Relaxed surfaces of BaS3 (P-421m)

Miller indices refer to the conventional cell with roughly a = 6.9 Å, c = 4.2 Å. A slab's termination, or an adsorbate's site, needn't be the most stable one. Unless it was free, the lattice is the bulk crystal's, which may come from another functional.

A (101) slab (6 Ba and 18 S atoms), relaxed in r2SCAN+rVV10:
24
Lattice="6.8738 0 0 0 8.0344 0 0 0 25.816" pbc="T T F"
S 1.193 7.487 7.878
Ba 6.862 2.195 8.681
S 5.7 5.291 9.118
S 3.487 2.58 9.159
S 2.219 4.19 9.42
S 0.061 6.925 9.518
Ba 3.372 7.134 10.17
S 4.632 2.069 10.822
S 1.235 1.429 11.512
Ba 6.863 4.367 12
S 3.413 4.733 12.724
S 5.641 7.317 12.768
S 2.204 6.392 13.048
S 6.849 0.941 13.092
Ba 3.427 1.307 13.816
S 4.671 4.245 14.304
S 1.195 3.605 14.994
Ba 6.809 6.575 15.646
S 3.498 6.783 16.298
S 5.656 1.484 16.396
S 2.263 0.383 16.698
S 0.05 3.094 16.657
Ba 3.425 3.479 17.135
S 4.63 6.221 17.938

A (001) slab (6 Ba and 18 S atoms), relaxed in r2SCAN+rVV10:
24
Lattice="6.8738 0 0 0 6.8738 0 0 0 28.0918" pbc="T T F"
S 2.226 1.211 8.021
S 4.648 5.662 8.021
S 3.437 0 9.2
Ba 0 0 9.832
Ba 3.437 3.437 9.832
S 0 3.437 10.691
S 5.632 2.195 11.792
S 1.242 4.679 11.792
S 2.199 1.238 12.105
S 4.675 5.635 12.105
S 3.437 0 13.225
Ba 0 0 14.046
Ba 3.437 3.437 14.046
S 0 3.437 14.867
S 5.635 2.199 15.987
S 1.238 4.675 15.987
S 2.195 1.242 16.3
S 4.679 5.632 16.3
S 3.437 0 17.401
Ba 0 0 18.26
Ba 3.437 3.437 18.26
S 0 3.437 18.892
S 5.662 2.226 20.071
S 1.211 4.648 20.071

A (111) slab (16 Ba and 48 S atoms), relaxed in r2SCAN+rVV10 with the first 28 atoms held:
64
Lattice="8.0344 0 0 3.7272 15.4808 0 0 0 28.4414" pbc="T T F"
Ba 6.668 1.038 12.267
S 3.659 2.466 12.339
Ba 1.574 4.909 12.267
S 7.426 7.424 12.339
Ba 4.514 8.779 12.267
S 9.54 10.207 12.339
Ba 7.454 12.649 12.267
S 5.272 15.165 12.339
S 2.019 1.518 13.194
S 7.9 9.258 13.194
S 6.696 4.069 13.332
S 4.543 11.809 13.332
S 2.429 7.311 14.221
S 8.31 15.051 14.221
S 4.068 6.065 14.502
S 9.949 13.806 14.502
Ba 4.514 2.675 15.428
Ba 7.454 6.545 15.428
Ba 10.395 10.415 15.428
Ba 5.301 14.285 15.428
S 7.426 1.32 15.499
S 1.505 4.103 15.499
S 5.272 9.061 15.499
S 7.386 11.843 15.499
S 7.9 3.154 16.354
S 5.746 10.895 16.354
S 4.543 5.705 16.493
S 10.423 13.445 16.493
S 4.498 11.847 7.996
S 0.727 2.464 8.191
S 6.132 10.61 8.195
S 5.828 0.873 9.134
S 1.447 5.788 9.125
S 3.581 8.512 9.145
Ba 3.557 3.062 9.236
Ba 9.696 10.999 9.219
S 7.501 13.574 9.15
Ba 4.665 14.952 9.177
Ba 6.705 7.268 9.273
S 1.981 7.562 10.076
S 7.994 15.362 10.083
S 6.699 10.202 10.177
S 0.839 2.383 10.279
S 4.618 5.629 10.948
S 10.514 13.414 11.023
S 6.264 4.388 11.317
S 4.113 12.157 11.328
S 8.398 8.939 17.439
S 2.451 1.105 17.545
S 1.997 7.646 17.691
S 7.871 15.356 17.735
Ba 7.298 0.527 18.479
Ba 2.389 4.446 18.495
S 5.225 2.974 18.603
S 7.38 5.733 18.585
Ba 5.243 8.192 18.568
Ba 8.045 12.084 18.561
S 3.059 10.751 18.704
S 5.106 13.501 18.752
S 5.807 4.753 19.506
S 2.468 7.293 19.66
S 8.405 14.952 19.687
S 4.303 11.928 19.834
S 5.874 10.74 20.419

A (102) slab (12 Ba and 36 S atoms), relaxed in r2SCAN+rVV10 with the first 20 atoms held:
48
Lattice="6.8738 0 0 0 14.3631 0 0 0 29.276" pbc="T T F"
Ba 3.437 5.699 12.15
S 5.638 11.725 12.597
S 2.201 10.746 12.698
Ba 0 2.409 13.145
S 0 13.234 13.317
S 4.672 8.381 13.413
S 1.235 7.511 13.872
S 3.437 2.659 13.969
Ba 3.437 13.483 14.14
S 5.638 5.146 14.588
S 2.201 4.167 14.688
Ba 0 10.193 15.136
S 0 6.654 15.307
S 4.672 1.802 15.404
S 1.235 0.932 15.863
S 3.437 10.442 15.959
Ba 3.437 6.904 16.131
S 5.638 12.93 16.578
S 2.201 11.951 16.679
Ba 0 3.614 17.126
S 1.173 13.009 8.038
S 5.658 10.635 8.724
Ba 0.023 1.222 9.363
S 6.869 12.129 9.512
S 3.512 1.479 9.961
S 1.272 6.456 9.956
Ba 3.422 12.307 10.129
S 2.241 2.95 10.641
S 5.726 4.078 10.628
Ba 6.851 9.005 11.138
S 4.665 0.557 11.434
S 0.094 5.567 11.409
S 1.255 14.108 11.914
S 3.441 9.243 11.99
S 0.004 0.07 17.286
S 4.692 9.568 17.362
S 1.228 8.756 17.842
S 3.531 3.746 17.867
Ba 3.414 0.308 18.138
S 2.289 5.235 18.648
S 5.678 6.363 18.635
Ba 6.858 11.369 19.147
S 4.708 2.857 19.32
S 0.075 7.834 19.315
S 3.432 11.547 19.764
Ba 3.46 8.092 19.913
S 2.221 13.041 20.552
S 4.61 10.667 21.238
